Relaxed structures from a DFT study of these cases:
- interstitial F in TaSi2 (P6222)
- off-center F on Ta's site in TaSi2 (P6222)
- off-center F on Si's site in TaSi2 (P6222)

They can include metastable forms and reference structures, such as a clean host or a free molecule. Learned potentials proposed many of the starting structures, and made any amorphous part.

A periodic cell (FSi162Ta81), relaxed in r2SCAN:
244
Lattice="14.3266 0 0 -7.1633 12.4072 0 0 0 19.6811" pbc="T T T"
Si 1.173 0.645 1.075
Si 5.915 0.654 1.088
Si 10.692 0.659 1.089
Ta -1.172 2.079 1.107
Ta 3.589 2.07 1.089
Ta 8.35 2.067 1.083
Si 1.259 3.479 1.069
Si 6.022 3.479 1.085
Si 10.783 3.482 1.073
Si -1.263 4.808 1.057
Si 3.532 4.796 1.076
Si 8.284 4.796 1.076
Ta 1.188 6.208 1.084
Ta 5.962 6.204 1.087
Ta 10.733 6.202 1.089
Si -1.142 7.625 1.084
Si 3.645 7.625 1.086
Si 8.41 7.616 1.088
Si -3.638 8.924 1.089
Si 1.134 8.932 1.088
Si 5.913 8.927 1.089
Ta -5.965 10.333 1.084
Ta -1.189 10.339 1.088
Ta 3.59 10.346 1.089
Si -3.514 11.748 1.086
Si 1.256 11.752 1.088
Si 6.039 11.754 1.093
Ta 0.033 4.256 3.144
Si 0.059 1.165 3.22
Si 11.82 2.808 3.206
Si 4.784 1.31 3.27
Si 9.544 1.308 3.266
Si 2.374 2.831 3.272
Si 7.152 2.821 3.269
Ta 4.778 4.138 3.269
Ta 9.518 4.143 3.253
Si -2.399 5.429 3.284
Si 7.153 5.449 3.274
Si 2.431 5.479 3.253
Si 0 6.991 3.271
Si 4.778 6.973 3.275
Si 9.543 6.97 3.275
Ta -2.39 8.274 3.281
Ta 2.392 8.289 3.273
Ta 7.163 8.273 3.278
Si -4.772 9.579 3.278
Si 0.005 9.596 3.275
Si 4.776 9.591 3.28
Si -2.376 11.084 3.278
Si 2.395 11.093 3.279
Si 7.172 11.062 3.281
Ta -4.751 12.379 3.284
Ta 0.001 12.406 3.275
Ta 4.784 12.404 3.282
F -0.406 3.074 4.847
Si 1.316 4.893 5.439
Si 10.659 4.907 5.419
Si 3.688 0.622 5.461
Si 13.205 0.605 5.509
Si 8.405 0.652 5.467
Ta 1.3 1.964 5.495
Ta 5.973 2.065 5.464
Ta 10.722 2.071 5.458
Si 3.537 3.477 5.458
Si 8.279 3.484 5.461
Si 6.016 4.792 5.464
Ta -1.207 6.21 5.466
Ta 3.595 6.205 5.467
Ta 8.33 6.215 5.468
Si -3.646 7.626 5.473
Si 1.14 7.625 5.468
Si 5.915 7.618 5.47
Si -1.133 8.934 5.464
Si 3.642 8.929 5.469
Si 8.415 8.924 5.472
Ta -3.569 10.326 5.466
Ta 1.197 10.342 5.468
Ta 5.973 10.331 5.473
Si -5.998 11.71 5.48
Si -1.237 11.742 5.467
Si 3.527 11.751 5.469
Si -1.682 3.665 5.826
Ta 3.562 2.054 7.633
Si 1.209 3.469 7.631
Si 1.13 0.623 7.677
Si 5.911 0.651 7.652
Si 10.688 0.651 7.657
Ta 13.108 2.031 7.731
Ta 8.358 2.072 7.65
Si 6.02 3.478 7.65
Si 10.756 3.462 7.688
Si 3.517 4.786 7.655
Si 8.281 4.797 7.66
Ta 1.204 6.217 7.673
Ta 5.96 6.199 7.656
Ta 10.738 6.206 7.672
Si -1.135 7.63 7.659
Si 3.637 7.615 7.657
Si 8.413 7.61 7.66
Si -3.642 8.926 7.661
Si 1.142 8.931 7.656
Si 5.907 8.92 7.659
Ta -1.188 10.338 7.657
Ta 3.578 10.336 7.66
Ta 8.351 10.32 7.669
Si -3.521 11.731 7.661
Si 6.02 11.723 7.672
Si 1.251 11.751 7.658
Si -1.202 4.904 7.761
Ta 7.161 0.002 9.841
Ta 11.937 0.003 9.849
Si 4.771 1.313 9.837
Si 9.546 1.311 9.844
Si 2.38 2.818 9.829
Si 7.16 2.824 9.839
Ta 4.772 4.132 9.839
Si 2.386 5.437 9.845
Si 7.153 5.451 9.844
Si 4.772 6.957 9.842
Si 9.546 6.965 9.847
Ta -2.389 8.271 9.848
Ta 2.385 8.268 9.845
Ta 7.161 8.272 9.845
Si -4.775 9.579 9.849
Si 0 9.584 9.846
Si 4.772 9.577 9.846
Si -2.385 11.091 9.843
Si 2.387 11.098 9.845
Ta -4.771 12.396 9.848
Si 0.013 1.301 9.868
Si 11.928 2.837 9.864
Ta 0.003 4.124 9.864
Ta 9.54 4.149 9.853
Si -2.408 5.453 9.874
Si 0.001 6.968 9.855
Si 7.163 11.088 9.853
Si 3.641 0.655 12.029
Si 8.412 0.655 12.028
Si 13.188 0.656 12.035
Ta 1.197 2.067 12.035
Ta 5.967 2.066 12.025
Ta 10.74 2.067 12.033
Si -1.255 3.48 12.041
Si 3.521 3.475 12.025
Si 8.292 3.478 12.03
Si 1.255 4.791 12.036
Si 6.023 4.789 12.027
Si 10.795 4.79 12.044
Ta -1.195 6.205 12.036
Ta 3.581 6.202 12.028
Ta 8.354 6.202 12.03
Si -3.641 7.615 12.034
Si 1.138 7.616 12.032
Si 5.909 7.614 12.029
Si -1.136 8.927 12.031
Si 3.636 8.927 12.03
Si 8.413 8.926 12.032
Ta -3.581 10.337 12.03
Ta 1.194 10.34 12.029
Ta 5.966 10.338 12.032
Si -6.028 11.749 12.034
Si 3.521 11.75 12.031
Si -1.252 11.751 12.028
Si 1.136 0.654 14.217
Si 5.912 0.656 14.213
Si 10.687 0.654 14.217
Ta -1.193 2.067 14.218
Ta 3.582 2.067 14.214
Ta 8.357 2.067 14.214
Si 1.252 3.48 14.217
Si 6.026 3.478 14.211
Si 10.803 3.477 14.218
Si -1.251 4.793 14.218
Si 3.524 4.79 14.211
Si 8.296 4.791 14.214
Ta -3.583 6.204 14.219
Ta 1.194 6.204 14.215
Ta 5.968 6.202 14.213
Si -1.135 7.617 14.216
Si 3.639 7.615 14.213
Si 8.415 7.615 14.215
Si -3.64 8.928 14.215
Si 1.136 8.929 14.214
Si 5.91 8.926 14.215
Ta -5.969 10.338 14.217
Ta -1.194 10.34 14.214
Ta 3.582 10.339 14.215
Si -3.523 11.751 14.214
Si 1.252 11.752 14.214
Si 6.027 11.751 14.217
Ta 2.39 0 16.398
Ta 7.165 0.002 16.398
Ta 11.941 0.002 16.402
Si 0.001 1.31 16.401
Si 4.778 1.312 16.398
Si 9.552 1.312 16.399
Si 2.389 2.825 16.398
Si 7.162 2.825 16.397
Si 11.939 2.825 16.401
Ta 0.001 4.137 16.401
Ta 4.777 4.136 16.395
Ta 9.55 4.138 16.396
Si -2.386 5.448 16.398
Si 2.392 5.448 16.397
Si 7.163 5.449 16.397
Si 0.004 6.964 16.397
Si 4.778 6.964 16.398
Si 9.551 6.962 16.399
Ta -2.387 8.273 16.399
Ta 2.39 8.275 16.398
Ta 7.164 8.273 16.399
Si -4.774 9.583 16.4
Si 0.001 9.586 16.399
Si 4.778 9.585 16.4
Si -2.386 11.097 16.399
Si 2.39 11.098 16.4
Si 7.163 11.096 16.4
Si 3.645 0.655 18.583
Si 8.418 0.655 18.583
Si 13.193 0.659 18.591
Ta 1.197 2.067 18.58
Ta 5.972 2.067 18.582
Ta 10.747 2.068 18.584
Si -1.25 3.476 18.584
Si 3.527 3.48 18.58
Si 8.298 3.48 18.579
Si 1.256 4.799 18.579
Si 6.027 4.793 18.58
Si 10.802 4.797 18.577
Ta -1.193 6.211 18.576
Ta 3.587 6.209 18.579
Ta 8.358 6.205 18.582
Si -3.638 7.617 18.586
Si 1.141 7.622 18.58
Si 5.912 7.619 18.584
Si -1.136 8.931 18.583
Si 3.639 8.931 18.586
Si 8.417 8.926 18.583
Ta -3.579 10.339 18.583
Ta 1.199 10.339 18.583
Ta 5.971 10.342 18.587
Si -6.025 11.746 18.579
Si -1.249 11.75 18.583
Si 3.529 11.752 18.587

A periodic cell (FSi162Ta81), relaxed in r2SCAN:
244
Lattice="14.3266 0 0 -7.1633 12.4072 0 0 0 19.6811" pbc="T T T"
Si 1.103 0.646 1.075
Si 5.904 0.656 1.094
Si 10.654 0.655 1.132
Ta 3.562 2.066 1.079
Ta 8.353 2.066 1.097
Ta 13.112 2.081 1.146
Si 1.258 3.499 1.116
Si 6.027 3.484 1.094
Si 10.802 3.488 1.102
Si -1.258 4.806 1.112
Si 3.531 4.803 1.104
Si 8.296 4.793 1.099
Ta -3.583 6.208 1.098
Ta 1.196 6.207 1.102
Ta 5.968 6.206 1.097
Si -1.136 7.616 1.1
Si 3.635 7.616 1.098
Si 8.417 7.611 1.099
Si -3.637 8.925 1.099
Si 1.135 8.926 1.099
Si 5.902 8.917 1.099
Ta -1.195 10.339 1.098
Ta 3.575 10.341 1.101
Ta 8.356 10.323 1.117
Si -3.52 11.749 1.099
Si 1.235 11.744 1.1
Si 6.076 11.693 1.188
Ta 2.384 0 3.277
Ta 7.157 0.006 3.283
Si 0.004 1.304 3.292
Si 4.769 1.32 3.28
Si 9.539 1.32 3.298
Si 2.388 2.821 3.281
Si 7.159 2.827 3.281
Si 11.934 2.829 3.294
Ta 0 4.139 3.291
Ta 4.777 4.14 3.285
Ta 9.546 4.138 3.286
Si -2.392 5.449 3.289
Si 2.389 5.449 3.287
Si 7.163 5.45 3.284
Si 0 6.961 3.286
Si 4.774 6.962 3.286
Si 9.551 6.958 3.286
Ta -2.388 8.27 3.286
Ta 2.387 8.274 3.283
Ta 7.164 8.273 3.285
Si -4.768 9.576 3.289
Si -0.002 9.583 3.284
Si 4.771 9.583 3.291
Si -2.389 11.096 3.282
Si 2.382 11.096 3.285
Si 7.186 11.079 3.329
Ta 4.771 12.398 3.297
Si 3.639 0.655 5.464
Si 8.41 0.655 5.472
Si 13.191 0.657 5.47
Ta 1.195 2.069 5.471
Ta 5.966 2.068 5.467
Ta 10.743 2.069 5.474
Si -1.253 3.481 5.471
Si 3.523 3.482 5.468
Si 8.296 3.481 5.47
Si 1.253 4.793 5.471
Si 6.028 4.792 5.468
Si 10.801 4.791 5.472
Ta -1.194 6.204 5.471
Ta 3.582 6.204 5.47
Ta 8.357 6.203 5.471
Si -3.639 7.614 5.471
Si 1.135 7.617 5.47
Si 5.911 7.616 5.471
Si -1.136 8.927 5.469
Si 3.637 8.926 5.471
Si 8.417 8.923 5.473
Ta -3.58 10.339 5.47
Ta 1.191 10.339 5.47
Ta 5.967 10.335 5.479
Si -6.018 11.755 5.479
Si -1.254 11.752 5.467
Si 3.52 11.751 5.474
Si 1.136 0.658 7.654
Si 5.912 0.656 7.651
Si 10.686 0.656 7.654
Ta -1.195 2.069 7.652
Ta 3.583 2.068 7.651
Ta 8.357 2.068 7.655
Si 1.252 3.482 7.652
Si 6.029 3.48 7.652
Si 10.803 3.481 7.655
Si -1.253 4.792 7.654
Si 3.525 4.792 7.653
Si 8.299 4.791 7.655
Ta -3.581 6.204 7.657
Ta 1.194 6.205 7.654
Ta 5.97 6.203 7.655
Si -1.136 7.616 7.655
Si 3.64 7.615 7.655
Si 8.417 7.614 7.656
Si -3.638 8.926 7.654
Si 1.136 8.927 7.654
Si 5.91 8.924 7.657
Ta -5.968 10.338 7.654
Ta -1.193 10.339 7.653
Ta 3.581 10.339 7.655
Si -3.521 11.751 7.651
Si 1.251 11.75 7.654
Si 6.026 11.753 7.652
Ta 2.39 -0.001 9.832
Ta 7.163 0.001 9.836
Si -0.003 1.308 9.831
Si 4.779 1.313 9.834
Si 9.552 1.312 9.838
Si 2.393 2.83 9.829
Si 7.164 2.827 9.838
Si 11.939 2.823 9.837
Ta 0.001 4.136 9.835
Ta 4.779 4.139 9.836
Ta 9.553 4.136 9.84
Si -2.387 5.447 9.841
Si 7.165 5.449 9.841
Si 2.391 5.45 9.837
Si -0.001 6.96 9.84
Si 4.777 6.961 9.84
Si 9.552 6.959 9.842
Ta -2.388 8.271 9.84
Ta 2.388 8.271 9.839
Ta 7.164 8.271 9.84
Si -4.774 9.579 9.838
Si -0.001 9.581 9.839
Si 4.775 9.581 9.839
Si -2.387 11.095 9.837
Si 2.386 11.096 9.838
Si 7.155 11.09 9.826
Ta 4.775 12.406 9.837
Si 3.649 0.657 12.011
Si 8.415 0.656 12.018
Si 13.195 0.65 12.015
Ta 1.2 2.076 11.994
Ta 5.97 2.069 12.022
Ta 10.747 2.069 12.023
Si -1.25 3.484 12.013
Si 3.525 3.486 12.019
Si 8.299 3.483 12.024
Si 1.252 4.798 12.017
Si 6.028 4.794 12.024
Si 10.804 4.79 12.028
Ta -1.191 6.201 12.028
Ta 3.58 6.209 12.026
Ta 8.359 6.204 12.027
Si -3.636 7.612 12.027
Si 1.138 7.616 12.025
Si 5.914 7.617 12.027
Si -1.136 8.924 12.025
Si 3.636 8.931 12.023
Si 8.418 8.923 12.028
Ta -3.58 10.338 12.023
Ta 1.191 10.336 12.02
Ta 5.97 10.335 12.022
Si -6.03 11.722 11.988
Si -1.249 11.75 12.021
Si 3.523 11.749 12.021
Si 1.218 0.617 14.09
Si 5.917 0.657 14.206
Si 10.67 0.658 14.198
Ta 3.594 2.073 14.199
Ta 8.352 2.068 14.204
Ta 13.121 2.059 14.189
Si 1.263 3.483 14.191
Si 6.029 3.482 14.206
Si 10.803 3.48 14.217
Si -1.249 4.78 14.211
Si 3.531 4.796 14.208
Si 8.301 4.792 14.212
Ta -3.58 6.201 14.215
Ta 1.197 6.201 14.21
Ta 5.97 6.206 14.212
Si -1.135 7.612 14.212
Si 3.644 7.622 14.213
Si 8.417 7.616 14.215
Si -3.637 8.927 14.213
Si 1.134 8.923 14.21
Si 5.918 8.928 14.212
Ta -5.965 10.343 14.214
Ta -1.191 10.339 14.21
Ta 3.591 10.352 14.216
Si -3.508 11.75 14.204
Si 1.241 11.752 14.196
Si 6.03 11.752 14.203
Si 0.211 1.37 16.103
Ta 2.399 0.012 16.39
Si 4.789 1.32 16.388
Si 9.537 1.307 16.386
Si 2.412 2.846 16.399
Si 7.162 2.828 16.393
Si 11.943 2.82 16.411
Ta 0.019 4.143 16.398
Ta 9.551 4.139 16.4
Ta 4.789 4.151 16.392
Si -2.381 5.441 16.4
Si 2.397 5.463 16.399
Si 7.168 5.455 16.4
Si 0.002 6.951 16.403
Si 4.778 6.959 16.398
Si 9.55 6.954 16.401
Ta -2.388 8.261 16.399
Ta 2.385 8.265 16.4
Ta 7.166 8.275 16.403
Si -4.774 9.574 16.401
Si -0.008 9.57 16.396
Si 4.772 9.572 16.403
Si -2.381 11.092 16.4
Si 2.345 11.072 16.371
Si 7.162 11.13 16.415
Ta 4.696 12.343 16.354
Ta -0.009 12.401 16.394
F -0.413 1.187 17.843
Si 3.384 11.689 18.539
Si 3.661 0.655 18.583
Si 8.374 0.66 18.591
Ta 1.32 2.117 18.65
Ta 5.969 2.069 18.586
Ta 10.699 2.077 18.59
Si -1.263 3.532 18.624
Si 3.562 3.507 18.588
Si 8.285 3.483 18.588
Si 1.267 4.792 18.597
Si 6.031 4.798 18.588
Si 10.797 4.796 18.59
Ta -1.204 6.21 18.593
Ta 3.59 6.211 18.589
Ta 8.359 6.201 18.59
Si -3.636 7.612 18.589
Si 1.131 7.615 18.592
Si 5.914 7.608 18.586
Si -1.146 8.921 18.592
Si 3.631 8.917 18.598
Si 8.417 8.92 18.593
Ta -3.572 10.331 18.589
Ta 1.159 10.333 18.592
Ta 5.967 10.337 18.589
Si -5.909 11.656 18.596
Si -1.25 11.747 18.589
Si 12.649 0.45 18.887

A periodic cell (FSi162Ta80), relaxed in r2SCAN:
243
Lattice="14.3266 0 0 -7.1633 12.4072 0 0 0 19.6811" pbc="T T T"
Si 1.303 0.631 1.011
Si 5.911 0.658 1.093
Si 10.731 0.651 1.097
Ta 3.584 2.086 1.088
Ta 8.364 2.065 1.099
Si 10.885 3.431 1.081
Si 1.269 3.53 1.074
Si 6.04 3.477 1.091
Si -1.238 4.699 1.107
Si 3.521 4.791 1.091
Si 8.328 4.778 1.086
Ta -3.564 6.176 1.094
Ta 1.202 6.212 1.087
Ta 5.979 6.199 1.093
Si -1.142 7.588 1.102
Si 3.633 7.602 1.096
Si 8.417 7.608 1.094
Si -3.644 8.924 1.096
Si 1.133 8.918 1.094
Si 5.898 8.908 1.095
Ta -1.198 10.336 1.093
Ta 3.524 10.296 1.094
Ta 8.336 10.346 1.096
Si -3.506 11.743 1.098
Si 1.257 11.761 1.094
F -0.319 1.252 1.18
Si 5.863 11.544 1.182
Si 12.039 2.697 3.207
Ta 2.354 0.035 3.266
Si 4.765 1.322 3.28
Si 9.562 1.305 3.275
Si 2.364 2.822 3.276
Si 7.166 2.816 3.28
Ta 0.015 4.143 3.316
Ta 4.785 4.137 3.28
Ta 9.573 4.107 3.268
Si -2.373 5.438 3.284
Si 2.392 5.447 3.28
Si 7.18 5.436 3.275
Si 4.78 6.949 3.279
Si -0.002 6.951 3.279
Si 9.557 6.953 3.282
Ta -2.392 8.271 3.282
Ta 2.387 8.266 3.283
Ta 7.165 8.269 3.279
Si -4.781 9.587 3.279
Si -0.007 9.582 3.282
Si 4.771 9.58 3.287
Si -2.402 11.102 3.284
Si 2.372 11.094 3.281
Si 7.155 11.159 3.274
Ta -0.016 12.406 3.28
Ta 4.744 12.391 3.34
Si -0.107 1.422 3.395
Si 3.628 0.658 5.468
Si 8.409 0.656 5.463
Si 13.184 0.655 5.516
Ta 1.204 2.075 5.515
Ta 5.969 2.069 5.468
Ta 10.742 2.07 5.47
Si -1.263 3.472 5.475
Si 3.53 3.483 5.465
Si 8.309 3.476 5.463
Si 1.257 4.789 5.482
Si 6.033 4.793 5.466
Si 10.811 4.78 5.462
Ta -1.191 6.2 5.475
Ta 3.587 6.206 5.469
Ta 8.363 6.198 5.464
Si -3.641 7.617 5.467
Si 1.137 7.615 5.47
Si 5.915 7.615 5.465
Si -1.14 8.925 5.467
Si 3.637 8.926 5.472
Si 8.413 8.928 5.463
Ta -3.59 10.342 5.469
Ta 1.186 10.335 5.471
Ta 5.975 10.341 5.467
Si 3.507 11.747 5.482
Si -6.025 11.765 5.474
Si -1.258 11.752 5.47
Ta -3.58 6.204 7.65
Si 1.132 0.647 7.67
Si 5.909 0.656 7.655
Si 10.684 0.659 7.656
Ta -1.193 2.072 7.68
Ta 3.583 2.07 7.657
Ta 8.357 2.067 7.655
Si 1.255 3.486 7.67
Si 6.031 3.481 7.653
Si 10.804 3.48 7.657
Si -1.25 4.788 7.657
Si 3.527 4.791 7.653
Si 8.302 4.789 7.652
Ta 1.193 6.207 7.658
Ta 5.971 6.204 7.654
Si -1.139 7.617 7.657
Si 3.64 7.615 7.656
Si 8.415 7.614 7.652
Si -3.64 8.927 7.653
Si 1.136 8.927 7.656
Si 5.914 8.926 7.653
Ta -1.196 10.339 7.654
Ta 3.581 10.338 7.659
Ta 8.354 10.335 7.653
Si 6.025 11.745 7.665
Si -3.527 11.752 7.656
Si 1.25 11.753 7.654
Ta 2.389 -0.001 9.845
Ta 7.162 0 9.841
Si 0.003 1.308 9.848
Si 4.775 1.311 9.841
Si 9.549 1.311 9.84
Si 2.389 2.823 9.843
Si 7.164 2.824 9.84
Si 11.935 2.828 9.846
Ta 0 4.138 9.845
Ta 4.777 4.136 9.84
Ta 9.55 4.137 9.842
Si -2.389 5.45 9.84
Si 2.39 5.448 9.841
Si 7.165 5.447 9.839
Si -0.001 6.961 9.842
Si 4.776 6.96 9.84
Si 9.552 6.959 9.839
Ta -2.389 8.273 9.842
Ta 2.388 8.272 9.842
Ta 7.165 8.27 9.841
Si -4.776 9.583 9.84
Si -0.001 9.584 9.841
Si 4.776 9.581 9.841
Si -2.389 11.095 9.84
Si 2.384 11.096 9.84
Si 7.165 11.092 9.844
Ta 4.774 12.405 9.843
Si 3.641 0.654 12.027
Si 8.413 0.655 12.027
Si 13.191 0.653 12.024
Ta 1.196 2.068 12.028
Ta 5.969 2.068 12.025
Ta 10.743 2.068 12.026
Si -1.253 3.484 12.025
Si 3.525 3.483 12.027
Si 8.299 3.481 12.026
Si 1.254 4.793 12.028
Si 6.028 4.792 12.026
Si 10.801 4.793 12.029
Ta -1.194 6.205 12.027
Ta 3.583 6.206 12.026
Ta 8.357 6.205 12.026
Si -3.64 7.614 12.029
Si 1.135 7.616 12.027
Si 5.912 7.617 12.027
Si -1.137 8.926 12.029
Si 3.64 8.928 12.026
Si 8.416 8.927 12.028
Ta -3.581 10.338 12.027
Ta 1.192 10.339 12.027
Ta 5.968 10.338 12.025
Si -6.026 11.75 12.028
Si -1.253 11.751 12.027
Si 3.522 11.751 12.027
Si 1.136 0.658 14.211
Si 5.912 0.656 14.212
Si 10.683 0.655 14.206
Ta 3.585 2.068 14.207
Ta 8.357 2.07 14.212
Ta 13.129 2.068 14.195
Si 1.249 3.483 14.212
Si 6.03 3.48 14.211
Si 10.807 3.476 14.215
Si -1.253 4.792 14.211
Si 3.524 4.795 14.21
Si 8.301 4.794 14.212
Ta 1.195 6.205 14.211
Ta 5.972 6.204 14.213
Ta 10.743 6.203 14.22
Si -1.136 7.612 14.216
Si 3.642 7.619 14.21
Si 8.414 7.616 14.215
Si -3.639 8.927 14.216
Si 1.132 8.927 14.213
Si 5.912 8.931 14.213
Ta -5.968 10.339 14.215
Ta -1.197 10.34 14.214
Ta 3.578 10.338 14.21
Si -3.526 11.749 14.214
Si 1.251 11.75 14.214
Si 6.03 11.751 14.203
Ta 2.382 0.004 16.402
Si -0.013 1.31 16.375
Si 4.779 1.316 16.395
Si 9.552 1.307 16.392
Si 2.404 2.844 16.379
Si 7.165 2.825 16.398
Si 11.954 2.832 16.402
Ta -0.001 4.139 16.395
Ta 4.787 4.147 16.393
Ta 9.554 4.132 16.395
Si -2.379 5.434 16.406
Si 2.394 5.458 16.397
Si 7.17 5.451 16.401
Si -0.002 6.951 16.402
Si 4.779 6.965 16.393
Si 9.551 6.961 16.402
Ta -2.387 8.265 16.402
Ta 2.388 8.273 16.396
Ta 7.163 8.283 16.402
Si -4.776 9.584 16.404
Si -0.006 9.58 16.4
Si 4.777 9.598 16.401
Si -2.391 11.096 16.404
Si 2.38 11.09 16.401
Si 7.151 11.105 16.392
Ta -0.005 12.405 16.401
Ta 4.766 12.399 16.372
Si 13.111 0.773 18.541
Ta 1.251 2.094 18.492
Si 3.647 0.661 18.575
Si 8.413 0.654 18.591
Ta 5.975 2.066 18.588
Ta 10.738 2.053 18.561
Si 3.54 3.493 18.583
Si 8.31 3.474 18.588
Si 1.258 4.796 18.575
Si 6.036 4.793 18.585
Si 10.809 4.774 18.584
Ta -1.179 6.174 18.6
Ta 3.594 6.214 18.582
Ta 8.362 6.205 18.587
Si -3.636 7.607 18.587
Si 1.139 7.613 18.582
Si 5.911 7.626 18.584
Si -1.139 8.908 18.593
Si 3.637 8.927 18.58
Si 8.414 8.929 18.589
Ta -3.585 10.336 18.588
Ta 1.182 10.335 18.586
Ta 5.959 10.378 18.604
Si -1.249 11.746 18.59
Si -6.066 11.777 18.588
Si 3.519 11.755 18.595
Si -1.174 3.328 18.66
